Relaxed structures from a DFT study of these cases:
- the reaction Hf* + F* + CH3COOH(g) → Hf(CH3COO)* + HF(g) at a top Hf atom (originally bonded to already come out onto the surface, 6.3 Å from its site, and has 6 F) on fluorinated monoclinic HfO2(-111), with 18.3 F per nm²
- the reaction Hf(CH3COO)* + 3 F* → Hf vacancy + HfF3(CH3COO)(g) at a top Hf atom (originally bonded to already come out onto the surface, 6.3 Å from its site, and has 6 F) on fluorinated monoclinic HfO2(-111), with 18.3 F per nm²
- the reaction Hf* + 4 F* → Hf vacancy + HfF4(g) at a top Hf atom (originally bonded to already come out onto the surface, 6.3 Å from its site, and has 6 F) on fluorinated monoclinic HfO2(-111), with 18.3 F per nm²
- the reaction Hf* + 4 F* + CH3COOH(g) → Hf vacancy + HfF3(CH3COO)(g) + HF(g) at a top Hf atom (originally bonded to already come out onto the surface, 6.3 Å from its site, and has 6 F) on fluorinated monoclinic HfO2(-111), with 18.3 F per nm²
- a top Hf atom (originally bonded to already come out onto the surface, 6.3 Å from its site, and has 6 F) carrying 1 CH3COO (the surface has 1 F fewer) on fluorinated monoclinic HfO2(-111), with 18.3 F per nm²

They can include metastable forms and reference structures, such as a clean host or a free molecule. Learned potentials proposed many of the starting structures, and made any amorphous part.

A slab (C2F47H3Hf36O50), relaxed in r2SCAN+rVV10 with the first 48 atoms held:
138
Lattice="11.8704 0 0 -4.9449 11.0328 0 0 0 30" pbc="T T F"
F 9.338 1.95 6.002
F 3.736 5.632 6
F -1.868 9.308 6
F 6.496 1.331 6.55
F 0.893 5.012 6.549
F 7.156 8.689 6.55
F 2.478 2.904 6.79
F 8.741 6.584 6.793
F 3.136 10.257 6.793
F -0.059 2.375 6.91
F 6.208 6.051 6.912
F 0.603 9.726 6.913
F 7.902 3.656 7.112
F 2.297 7.333 7.113
F -3.308 11.009 7.113
F 10.588 0.273 7.436
F 4.982 3.952 7.436
F -0.624 7.63 7.437
O 4.238 0.622 7.831
Hf 9.644 2.478 7.787
O -1.368 4.301 7.831
Hf 4.039 6.155 7.787
O 4.898 7.978 7.832
Hf -1.566 9.832 7.787
Hf 6.326 0.195 8.047
Hf 0.721 3.875 8.045
Hf 6.986 7.552 8.046
Hf 3.796 2.488 8.232
Hf -1.809 6.166 8.234
Hf 4.457 9.844 8.233
F 8.348 0.873 8.5
F 2.743 4.551 8.499
F -2.862 8.229 8.502
Hf 0.484 0.349 8.714
Hf 6.749 4.027 8.713
Hf 1.143 7.705 8.713
F 1.806 2.053 8.871
O 5.873 2.157 8.941
F 8.072 5.729 8.873
O 0.267 5.835 8.941
F 2.467 9.407 8.875
O 6.533 9.512 8.942
O -0.677 2.062 9.205
O 5.588 5.74 9.205
O -0.017 9.419 9.206
O 8.494 3.226 9.455
O 2.889 6.904 9.455
O -2.716 10.583 9.456
O 3.811 2.867 10.177
O -1.806 6.583 10.176
O 4.46 10.243 10.203
O 6.626 0.195 10.539
O 1.001 3.876 10.478
O 7.232 7.587 10.498
O 0.206 0.251 10.82
O 6.475 3.907 10.814
O 0.86 7.589 10.806
Hf 5.529 1.953 11.088
Hf -0.133 5.661 11.113
O -1.389 4.093 11.245
Hf 6.129 9.345 11.158
O 4.233 0.404 11.325
Hf -0.296 2.305 11.273
Hf 5.956 5.988 11.285
O 4.848 7.768 11.325
Hf 0.371 9.647 11.301
O 9.624 1.697 11.414
Hf 8.549 3.484 11.518
O 3.986 5.333 11.476
Hf 2.912 7.123 11.485
O -1.598 9.035 11.468
Hf -2.681 10.807 11.507
Hf 2.739 3.775 11.691
Hf -2.873 7.498 11.715
Hf 8.401 0.126 11.794
O 7.982 5.556 11.931
O 1.779 1.834 11.99
O 2.414 9.141 12.001
O 7.263 1.921 12.389
O 1.591 5.557 12.36
O -3.975 9.286 12.358
O 4.484 2.873 12.64
O -1.162 6.574 12.679
O 5.075 10.23 12.76
O -0.227 2.558 13.34
O 5.89 6.111 13.326
O 0.293 9.651 13.367
O 2.648 0.006 13.606
O 9.058 3.989 13.58
O 3.177 7.213 13.611
O 2.428 3.592 13.84
O 8.582 7.301 13.818
O 2.82 10.838 13.832
O 9.374 1.575 14.048
F 6.507 3.652 14.025
Hf 7.689 5.456 14.034
F 0.11 0.105 14.075
Hf 1.51 1.717 14.077
Hf 2.076 8.979 14.078
F 5.445 1.06 14.234
F 6.174 8.389 14.267
F -0.183 4.928 14.434
F 0.726 7.264 14.473
Hf 7.46 1.734 14.644
Hf 4.492 3.225 14.571
Hf 2.033 5.532 14.587
Hf -1.352 6.851 14.685
Hf -3.807 9.219 14.8
Hf 4.957 10.821 14.779
Hf 10.462 3.136 14.964
O 4.048 5.07 15.025
Hf -0.815 10.549 15.033
Hf 4.835 6.963 15.093
O -1.676 8.759 15.062
F 3.937 9.062 15.237
F 3.277 1.798 15.366
F 9.126 5.606 15.531
F 0.652 2.567 15.658
F 6.527 5.772 15.685
F 1.062 9.615 15.711
F 8.467 3.06 15.863
F 2.77 7.021 15.915
F -2.988 10.754 15.89
F 5.856 2.576 15.988
F 6.378 9.977 15.998
F 8.196 0.464 16.077
F 10.575 1.34 16.054
F 1.661 4.772 16.294
F 7.997 8.026 16.271
O -0.621 6.349 16.59
F 4.413 0.079 16.825
O -1.096 4.173 16.797
F 5.16 7.471 16.882
C -0.682 5.265 17.271
C -0.254 5.334 18.691
H 0.783 5.671 18.714
H -0.351 4.368 19.174
H -0.851 6.087 19.207

A slab (C2F47H3Hf36O50), relaxed in r2SCAN+rVV10 with the first 48 atoms held:
138
Lattice="11.8704 0 0 -4.9449 11.0328 0 0 0 30" pbc="T T F"
F 9.338 1.95 6.002
F 3.736 5.632 6
F -1.868 9.308 6
F 6.496 1.331 6.55
F 0.893 5.012 6.549
F 7.156 8.689 6.55
F 2.478 2.904 6.79
F 8.741 6.584 6.793
F 3.136 10.257 6.793
F -0.059 2.375 6.91
F 6.208 6.051 6.912
F 0.603 9.726 6.913
F 7.902 3.656 7.112
F 2.297 7.333 7.113
F -3.308 11.009 7.113
F 10.588 0.273 7.436
F 4.982 3.952 7.436
F -0.624 7.63 7.437
O 4.238 0.622 7.831
Hf 9.644 2.478 7.787
O -1.368 4.301 7.831
Hf 4.039 6.155 7.787
O 4.898 7.978 7.832
Hf -1.566 9.832 7.787
Hf 6.326 0.195 8.047
Hf 0.721 3.875 8.045
Hf 6.986 7.552 8.046
Hf 3.796 2.488 8.232
Hf -1.809 6.166 8.234
Hf 4.457 9.844 8.233
F 8.348 0.873 8.5
F 2.743 4.551 8.499
F -2.862 8.229 8.502
Hf 0.484 0.349 8.714
Hf 6.749 4.027 8.713
Hf 1.143 7.705 8.713
F 1.806 2.053 8.871
O 5.873 2.157 8.941
F 8.072 5.729 8.873
O 0.267 5.835 8.941
F 2.467 9.407 8.875
O 6.533 9.512 8.942
O -0.677 2.062 9.205
O 5.588 5.74 9.205
O -0.017 9.419 9.206
O 8.494 3.226 9.455
O 2.889 6.904 9.455
O -2.716 10.583 9.456
O 3.805 2.926 10.16
O -1.797 6.594 10.191
O 4.48 10.262 10.17
O 6.595 0.183 10.445
O 0.985 3.887 10.488
O 7.278 7.557 10.521
O 0.216 0.251 10.816
O 6.475 3.938 10.811
O 0.879 7.617 10.817
Hf 5.496 1.96 11.068
Hf -0.123 5.672 11.13
Hf 6.175 9.328 11.105
O 4.201 0.418 11.23
Hf -0.291 2.32 11.278
O -1.401 4.096 11.307
Hf 5.984 5.999 11.295
O 4.869 7.784 11.275
Hf 0.37 9.671 11.289
O 9.64 1.67 11.503
Hf 8.517 3.441 11.496
O 4.041 5.37 11.545
Hf 2.929 7.151 11.512
Hf -2.68 10.831 11.514
O -1.571 9.05 11.555
Hf 8.348 0.133 11.696
Hf 2.745 3.815 11.704
Hf -2.83 7.484 11.79
O 1.74 1.864 12.001
O 8.057 5.495 12.008
O 2.438 9.218 11.989
O 7.214 1.87 12.267
O 1.664 5.594 12.324
O -3.949 9.271 12.364
O 4.422 2.834 12.618
O 5.102 10.237 12.647
O -1.163 6.55 12.697
O 6.039 6.305 13.335
O 0.427 10.01 13.337
O -0.274 2.576 13.356
O 2.683 0.106 13.596
O 8.824 3.463 13.581
O 3.274 7.395 13.663
O 2.395 3.626 13.841
F 0.814 7.523 13.825
O 8.005 0.009 13.861
F 6.409 3.745 13.87
O -3.249 7.298 13.937
F 0.186 0.089 13.97
Hf 7.725 5.408 14.046
Hf 1.506 1.783 14.096
Hf 2.163 9.17 14.062
F 5.529 1.262 14.347
F 6.16 8.627 14.334
F 0.073 4.919 14.368
Hf 4.451 3.271 14.553
Hf 5.112 10.679 14.593
Hf 7.557 1.964 14.743
Hf 2.064 5.632 14.717
Hf -1.045 6.98 14.728
O 4.14 5.162 14.84
F -2.208 5.275 14.774
Hf -3.673 9.247 14.775
Hf -1.379 3.318 14.944
O -1.573 8.86 14.949
Hf -0.738 10.69 15.014
O 9.657 1.507 15.094
Hf 4.921 7.019 15.082
F 3.248 1.843 15.403
F 3.905 9.212 15.373
F 0.352 2.29 15.718
F 6.654 5.829 15.695
F 1.021 9.501 15.679
F 8.323 3.528 15.891
F 0.622 6.664 15.919
F -2.893 10.777 15.888
F 5.819 2.94 15.994
F 3.014 6.956 16.031
F 6.406 10.286 16.051
F 2.002 4.455 16.232
F 7.42 0.851 16.281
F 7.997 8.208 16.323
O -1.658 6.457 16.749
F 4.525 0.158 16.811
O -1.118 4.282 16.782
F 5.354 7.624 16.821
C -1.525 5.356 17.353
C -1.849 5.279 18.801
H 9.226 4.545 18.941
H -2.153 6.248 19.184
H -0.974 4.908 19.337

A slab (C2F47H3Hf36O50), relaxed in r2SCAN+rVV10 with the first 48 atoms held:
138
Lattice="11.8704 0 0 -4.9449 11.0328 0 0 0 30" pbc="T T F"
F 9.338 1.95 6.002
F 3.736 5.632 6
F -1.868 9.308 6
F 6.496 1.331 6.55
F 0.893 5.012 6.549
F 7.156 8.689 6.55
F 2.478 2.904 6.79
F 8.741 6.584 6.793
F 3.136 10.257 6.793
F -0.059 2.375 6.91
F 6.208 6.051 6.912
F 0.603 9.726 6.913
F 7.902 3.656 7.112
F 2.297 7.333 7.113
F -3.308 11.009 7.113
F 10.588 0.273 7.436
F 4.982 3.952 7.436
F -0.624 7.63 7.437
O 4.238 0.622 7.831
Hf 9.644 2.478 7.787
O -1.368 4.301 7.831
Hf 4.039 6.155 7.787
O 4.898 7.978 7.832
Hf -1.566 9.832 7.787
Hf 6.326 0.195 8.047
Hf 0.721 3.875 8.045
Hf 6.986 7.552 8.046
Hf 3.796 2.488 8.232
Hf -1.809 6.166 8.234
Hf 4.457 9.844 8.233
F 8.348 0.873 8.5
F 2.743 4.551 8.499
F -2.862 8.229 8.502
Hf 0.484 0.349 8.714
Hf 6.749 4.027 8.713
Hf 1.143 7.705 8.713
F 1.806 2.053 8.871
O 5.873 2.157 8.941
F 8.072 5.729 8.873
O 0.267 5.835 8.941
F 2.467 9.407 8.875
O 6.533 9.512 8.942
O -0.677 2.062 9.205
O 5.588 5.74 9.205
O -0.017 9.419 9.206
O 8.494 3.226 9.455
O 2.889 6.904 9.455
O -2.716 10.583 9.456
O 3.815 2.898 10.163
O -1.798 6.608 10.171
O 4.468 10.254 10.202
O 6.622 0.194 10.522
O 0.999 3.889 10.46
O 7.258 7.588 10.516
O 0.212 0.245 10.824
O 6.47 3.908 10.814
O 0.875 7.612 10.814
Hf 5.514 1.958 11.087
Hf -0.122 5.663 11.095
O -1.4 4.099 11.182
Hf 6.149 9.35 11.155
O 4.215 0.413 11.268
Hf -0.303 2.319 11.266
Hf 5.976 5.993 11.299
O 4.87 7.777 11.313
Hf 0.379 9.661 11.312
O 9.629 1.691 11.51
Hf 8.534 3.479 11.488
O 4.013 5.356 11.515
Hf 2.924 7.15 11.5
O -1.582 9.04 11.532
Hf -2.672 10.818 11.515
Hf 2.737 3.805 11.674
Hf -2.858 7.47 11.739
Hf 8.387 0.105 11.794
O 1.738 1.867 11.971
O 7.992 5.536 11.955
O 2.435 9.178 12.032
O 1.62 5.585 12.334
O 7.262 1.884 12.377
O -3.95 9.272 12.406
O 4.409 2.846 12.613
O -1.169 6.518 12.655
O 5.105 10.249 12.741
O -0.254 2.659 13.321
O 5.968 6.145 13.356
O 0.401 9.869 13.362
O 9.028 3.879 13.492
O 2.652 0.12 13.591
O 3.266 7.303 13.612
O 2.379 3.649 13.829
F 6.402 3.687 13.872
O 8.605 7.217 13.868
O 2.971 10.904 13.947
F 0.125 0.15 14.067
Hf 1.491 1.792 14.051
Hf 7.724 5.386 14.096
F 0.771 7.354 14.091
Hf 2.127 9.053 14.136
F 5.423 1.2 14.28
F 6.175 8.457 14.254
O 9.497 1.602 14.513
Hf 4.414 3.292 14.549
F -0.092 4.978 14.478
Hf 2.001 5.612 14.621
Hf 7.427 1.862 14.657
Hf -1.245 6.948 14.654
O -1.627 8.856 14.818
Hf -3.715 9.2 14.751
Hf 5.089 10.738 14.783
Hf -1.444 3.326 14.909
O 4.018 5.157 15.002
Hf 4.871 6.988 15.047
Hf -0.786 10.65 15.03
F 3.97 9.106 15.348
F 3.192 1.877 15.39
F -2.335 5.378 15.465
F 0.38 2.332 15.66
F 8.101 3.507 15.667
F 6.6 5.833 15.71
F 0.98 9.527 15.719
F 2.608 7.14 15.868
F -2.868 10.697 15.895
F 5.69 2.856 15.998
F 6.596 9.922 15.977
F 1.688 4.647 16.234
F 8.228 7.973 16.224
F 7.362 0.865 16.27
F -0.259 6.793 16.302
F 4.479 0.188 16.807
O 9.978 0.521 16.771
O 10.152 2.74 16.892
F 5.104 7.426 16.87
C 9.908 1.602 17.417
H 8.393 1.618 18.845
C 9.486 1.564 18.84
H 9.779 0.624 19.299
H 9.876 2.421 19.383

A slab (C2F47H3Hf36O50), relaxed in r2SCAN+rVV10 with the first 48 atoms held:
138
Lattice="11.8704 0 0 -4.9449 11.0328 0 0 0 30" pbc="T T F"
F 9.338 1.95 6.002
F 3.736 5.632 6
F -1.868 9.308 6
F 6.496 1.331 6.55
F 0.893 5.012 6.549
F 7.156 8.689 6.55
F 2.478 2.904 6.79
F 8.741 6.584 6.793
F 3.136 10.257 6.793
F -0.059 2.375 6.91
F 6.208 6.051 6.912
F 0.603 9.726 6.913
F 7.902 3.656 7.112
F 2.297 7.333 7.113
F -3.308 11.009 7.113
F 10.588 0.273 7.436
F 4.982 3.952 7.436
F -0.624 7.63 7.437
O 4.238 0.622 7.831
Hf 9.644 2.478 7.787
O -1.368 4.301 7.831
Hf 4.039 6.155 7.787
O 4.898 7.978 7.832
Hf -1.566 9.832 7.787
Hf 6.326 0.195 8.047
Hf 0.721 3.875 8.045
Hf 6.986 7.552 8.046
Hf 3.796 2.488 8.232
Hf -1.809 6.166 8.234
Hf 4.457 9.844 8.233
F 8.348 0.873 8.5
F 2.743 4.551 8.499
F -2.862 8.229 8.502
Hf 0.484 0.349 8.714
Hf 6.749 4.027 8.713
Hf 1.143 7.705 8.713
F 1.806 2.053 8.871
O 5.873 2.157 8.941
F 8.072 5.729 8.873
O 0.267 5.835 8.941
F 2.467 9.407 8.875
O 6.533 9.512 8.942
O -0.677 2.062 9.205
O 5.588 5.74 9.205
O -0.017 9.419 9.206
O 8.494 3.226 9.455
O 2.889 6.904 9.455
O -2.716 10.583 9.456
O 3.814 2.914 10.173
O -1.793 6.578 10.169
O 4.469 10.27 10.17
O 6.603 0.212 10.494
O 0.995 3.865 10.485
O 7.265 7.568 10.476
O 0.216 0.253 10.817
O 6.476 3.927 10.822
O 0.861 7.597 10.813
Hf 5.508 1.978 11.091
Hf -0.091 5.638 11.088
Hf 6.148 9.335 11.094
O 4.86 7.776 11.235
O 4.207 0.422 11.272
Hf -0.306 2.305 11.318
O -1.391 4.091 11.29
Hf 5.97 6.001 11.3
Hf 0.367 9.666 11.297
O 9.618 1.689 11.509
Hf 8.536 3.482 11.539
Hf 2.922 7.142 11.512
O -1.592 9.036 11.526
Hf -2.676 10.827 11.493
O 4.038 5.355 11.556
Hf 8.357 0.123 11.722
Hf 2.741 3.803 11.721
Hf -2.863 7.472 11.688
O 1.779 1.838 11.992
O 8.011 5.542 11.98
O 2.409 9.193 11.961
O 1.643 5.562 12.327
O 7.248 1.913 12.362
O -3.987 9.271 12.353
O 4.425 2.847 12.645
O -1.176 6.514 12.628
O 5.124 10.229 12.642
O 0.371 9.906 13.342
O -0.263 2.482 13.379
O 6.03 6.375 13.352
O 8.881 3.775 13.649
O 3.316 7.412 13.591
O -2.359 11.004 13.621
O -3.207 7.314 13.819
O 2.973 10.925 13.823
O 2.359 3.603 13.872
F 6.395 3.802 13.907
F 0.829 7.375 13.896
Hf 1.467 1.746 14.068
Hf 7.751 5.471 14.088
Hf 2.109 9.081 14.061
F 5.498 1.207 14.322
F -0.137 4.847 14.346
F -4.803 11.028 14.328
O 9.537 1.518 14.62
Hf 4.436 3.28 14.578
Hf -1.144 6.891 14.571
F 6.144 8.745 14.566
Hf -3.545 9.255 14.592
Hf 4.964 10.646 14.621
Hf 7.538 1.956 14.66
Hf 1.908 5.546 14.783
O 4.024 5.163 14.908
O -1.515 8.784 14.937
Hf 4.846 7.005 15.044
Hf -0.73 10.653 15.078
Hf -1.402 3.221 15.303
F 3.264 1.778 15.351
F -2.47 5.612 15.439
F 3.8 9.144 15.395
F 0.469 2.273 15.744
F 6.584 5.821 15.693
F 0.999 9.484 15.697
F 2.726 7.027 15.907
F -2.793 10.657 15.946
F 5.805 2.888 15.987
F 8.377 3.348 15.957
F 0.249 6.554 15.986
F 7.495 0.782 16.179
F 7.963 8.31 16.205
F 1.872 4.434 16.305
O 5.637 10.872 16.536
F 4.586 0.18 16.843
F -0.909 4.312 16.778
F 5.128 7.495 16.851
O 10.231 1.964 17.118
C 10.347 0.764 17.415
C 10.208 0.315 18.825
H 4.36 10.736 18.897
H 6.103 10.702 19.082
H 10.139 1.164 19.497

A slab (C2F47H3Hf36O50), relaxed in r2SCAN+rVV10 with the first 48 atoms held:
138
Lattice="11.8704 0 0 -4.9449 11.0328 0 0 0 30" pbc="T T F"
F 9.338 1.95 6.002
F 3.736 5.632 6
F -1.868 9.308 6
F 6.496 1.331 6.55
F 0.893 5.012 6.549
F 7.156 8.689 6.55
F 2.478 2.904 6.79
F 8.741 6.584 6.793
F 3.136 10.257 6.793
F -0.059 2.375 6.91
F 6.208 6.051 6.912
F 0.603 9.726 6.913
F 7.902 3.656 7.112
F 2.297 7.333 7.113
F -3.308 11.009 7.113
F 10.588 0.273 7.436
F 4.982 3.952 7.436
F -0.624 7.63 7.437
O 4.238 0.622 7.831
Hf 9.644 2.478 7.787
O -1.368 4.301 7.831
Hf 4.039 6.155 7.787
O 4.898 7.978 7.832
Hf -1.566 9.832 7.787
Hf 6.326 0.195 8.047
Hf 0.721 3.875 8.045
Hf 6.986 7.552 8.046
Hf 3.796 2.488 8.232
Hf -1.809 6.166 8.234
Hf 4.457 9.844 8.233
F 8.348 0.873 8.5
F 2.743 4.551 8.499
F -2.862 8.229 8.502
Hf 0.484 0.349 8.714
Hf 6.749 4.027 8.713
Hf 1.143 7.705 8.713
F 1.806 2.053 8.871
O 5.873 2.157 8.941
F 8.072 5.729 8.873
O 0.267 5.835 8.941
F 2.467 9.407 8.875
O 6.533 9.512 8.942
O -0.677 2.062 9.205
O 5.588 5.74 9.205
O -0.017 9.419 9.206
O 8.494 3.226 9.455
O 2.889 6.904 9.455
O -2.716 10.583 9.456
O 3.789 2.888 10.191
O -1.78 6.6 10.171
O 4.476 10.296 10.161
O 6.594 0.19 10.486
O 1.021 3.871 10.542
O 7.256 7.552 10.467
O 0.219 0.269 10.797
O 6.483 3.942 10.815
O 0.881 7.615 10.824
Hf 5.479 1.993 11.115
Hf -0.109 5.661 11.137
Hf 6.153 9.321 11.071
Hf -0.273 2.305 11.241
O -1.391 4.091 11.238
O 4.861 7.778 11.235
O 4.205 0.417 11.309
Hf 5.972 5.992 11.296
Hf 0.386 9.669 11.31
Hf 8.544 3.507 11.513
O 4.014 5.362 11.536
Hf 2.931 7.155 11.5
Hf -2.675 10.845 11.505
O 9.662 1.693 11.598
O -1.561 9.053 11.589
Hf 8.357 0.112 11.716
Hf -2.84 7.461 11.718
Hf 2.787 3.771 11.814
O 8.021 5.56 11.99
O 2.446 9.211 12.023
O 1.768 1.81 12.092
O 7.237 1.896 12.293
O -3.973 9.269 12.262
O 1.647 5.61 12.377
O 5.078 10.167 12.619
O 4.515 2.877 12.696
O -1.194 6.51 12.656
F -0.165 2.745 13.25
O 5.963 6.276 13.344
O 0.505 10.018 13.362
O 8.688 3.697 13.584
O 3.287 7.381 13.603
O -2.343 10.942 13.709
O 8.057 0.003 13.916
O 2.386 3.667 13.924
O -3.258 7.368 13.862
F 0.744 7.519 14.032
O 0.153 0.111 14.074
Hf 7.668 5.41 14.102
Hf 2.193 9.115 14.149
Hf 1.415 1.719 14.225
Hf 7.706 2.123 14.443
Hf -3.552 9.361 14.441
F -0.007 5.178 14.52
F 6.186 8.741 14.48
Hf 5.194 10.748 14.547
F 9.783 1.674 14.581
Hf 1.974 5.675 14.587
F 5.711 1.345 14.682
O 6.477 3.797 14.659
Hf -1.259 6.906 14.702
Hf 4.517 3.414 14.771
O 3.992 5.319 14.998
O -1.568 8.907 14.965
Hf -0.627 10.706 14.987
F 3.385 1.682 15.052
Hf 4.886 7.097 15.066
F 9.291 5.535 15.446
F 4.01 9.195 15.365
F 0.184 2.519 15.638
F 6.727 6.319 15.709
F 1.168 9.795 15.749
F 2.405 7.317 15.796
F 1.57 0.631 16.122
F 7.858 1.779 16.306
F -4.003 9.105 16.271
O 1.751 4.606 16.367
F -0.314 6.883 16.378
F 10.791 0.12 16.494
F 4.542 3.176 16.669
F -0.829 10.938 16.85
F 4.805 7.291 16.951
Hf 0.208 1.49 17.522
C 1.852 4.239 17.572
O 1.462 3.082 17.939
F 10.523 2.378 18.102
H 3.415 5.483 18.231
C 2.424 5.173 18.57
H 1.805 6.075 18.587
F 0.706 0.368 18.943
H 2.475 4.722 19.556

A slab (C2F47H3Hf36O50), relaxed in r2SCAN+rVV10 with the first 48 atoms held:
138
Lattice="11.8704 0 0 -4.9449 11.0328 0 0 0 30" pbc="T T F"
F 9.338 1.95 6.002
F 3.736 5.632 6
F -1.868 9.308 6
F 6.496 1.331 6.55
F 0.893 5.012 6.549
F 7.156 8.689 6.55
F 2.478 2.904 6.79
F 8.741 6.584 6.793
F 3.136 10.257 6.793
F -0.059 2.375 6.91
F 6.208 6.051 6.912
F 0.603 9.726 6.913
F 7.902 3.656 7.112
F 2.297 7.333 7.113
F -3.308 11.009 7.113
F 10.588 0.273 7.436
F 4.982 3.952 7.436
F -0.624 7.63 7.437
O 4.238 0.622 7.831
Hf 9.644 2.478 7.787
O -1.368 4.301 7.831
Hf 4.039 6.155 7.787
O 4.898 7.978 7.832
Hf -1.566 9.832 7.787
Hf 6.326 0.195 8.047
Hf 0.721 3.875 8.045
Hf 6.986 7.552 8.046
Hf 3.796 2.488 8.232
Hf -1.809 6.166 8.234
Hf 4.457 9.844 8.233
F 8.348 0.873 8.5
F 2.743 4.551 8.499
F -2.862 8.229 8.502
Hf 0.484 0.349 8.714
Hf 6.749 4.027 8.713
Hf 1.143 7.705 8.713
F 1.806 2.053 8.871
O 5.873 2.157 8.941
F 8.072 5.729 8.873
O 0.267 5.835 8.941
F 2.467 9.407 8.875
O 6.533 9.512 8.942
O -0.677 2.062 9.205
O 5.588 5.74 9.205
O -0.017 9.419 9.206
O 8.494 3.226 9.455
O 2.889 6.904 9.455
O -2.716 10.583 9.456
O 3.783 2.903 10.193
O -1.781 6.579 10.173
O 4.482 10.31 10.155
O 6.583 0.208 10.466
O 7.266 7.551 10.456
O 1.019 3.871 10.552
O 0.215 0.263 10.797
O 6.48 3.943 10.816
O 0.878 7.606 10.824
Hf 5.463 1.998 11.108
Hf -0.081 5.657 11.129
Hf 6.151 9.318 11.07
Hf -0.28 2.302 11.245
O 4.869 7.774 11.179
O 4.2 0.415 11.302
O -1.379 4.092 11.287
Hf 5.969 5.992 11.291
Hf 0.381 9.673 11.297
Hf 8.54 3.51 11.519
O 4.022 5.361 11.537
Hf 2.937 7.156 11.519
Hf -2.676 10.819 11.494
O 9.652 1.698 11.597
O -1.567 9.039 11.558
Hf 8.344 0.122 11.691
Hf -2.863 7.466 11.702
Hf 2.774 3.794 11.836
O 8.023 5.555 11.998
O 2.419 9.243 11.971
O 1.771 1.796 12.071
O 7.222 1.906 12.285
O -3.977 9.253 12.275
O 1.669 5.609 12.397
O -1.186 6.547 12.636
O 5.064 10.164 12.61
O 4.47 2.862 12.705
F -0.212 2.57 13.29
O 5.964 6.282 13.338
O 0.492 9.998 13.36
O 3.44 7.571 13.522
O 8.688 3.687 13.608
O -2.296 10.899 13.677
O -3.239 7.359 13.847
O 8.054 0.019 13.893
O 2.299 3.604 13.955
F 0.81 7.47 13.973
O 0.16 0.042 14.062
Hf 7.652 5.41 14.114
Hf 2.223 9.126 14.104
Hf 1.462 1.618 14.158
F -0.115 4.985 14.287
Hf 7.688 2.119 14.444
F 6.169 8.728 14.516
Hf -3.553 9.332 14.507
Hf 5.19 10.719 14.53
O 6.434 3.786 14.596
Hf -1.224 6.872 14.602
F 5.68 1.322 14.662
F 9.756 1.637 14.742
Hf 4.48 3.4 14.753
Hf 1.777 5.531 14.801
O 3.884 5.294 14.897
Hf 4.818 7.068 15.039
O -1.52 8.84 15.017
Hf -0.611 10.666 15.007
F 3.346 1.658 15.142
F 9.331 5.572 15.449
F 3.983 9.248 15.416
F 0.344 2.263 15.735
F 6.672 6.242 15.709
F 2.525 7.247 15.72
F 1.176 9.719 15.737
F 1.681 0.18 16.014
F 0.124 6.502 16.08
F 7.732 1.879 16.329
F 7.917 8.756 16.279
O 1.78 4.413 16.512
F 5.959 10.964 16.497
F 4.568 3.22 16.665
F 4.783 7.266 16.935
F -0.71 10.951 16.878
Hf 0.433 1.118 17.535
C 2.096 3.879 17.626
O 1.733 2.701 17.919
H 3.449 5.446 18.135
F 10.853 1.97 18.374
C 2.859 4.671 18.619
F -3.869 10.96 18.834
H 3.48 4.013 19.22
H 2.128 5.154 19.278
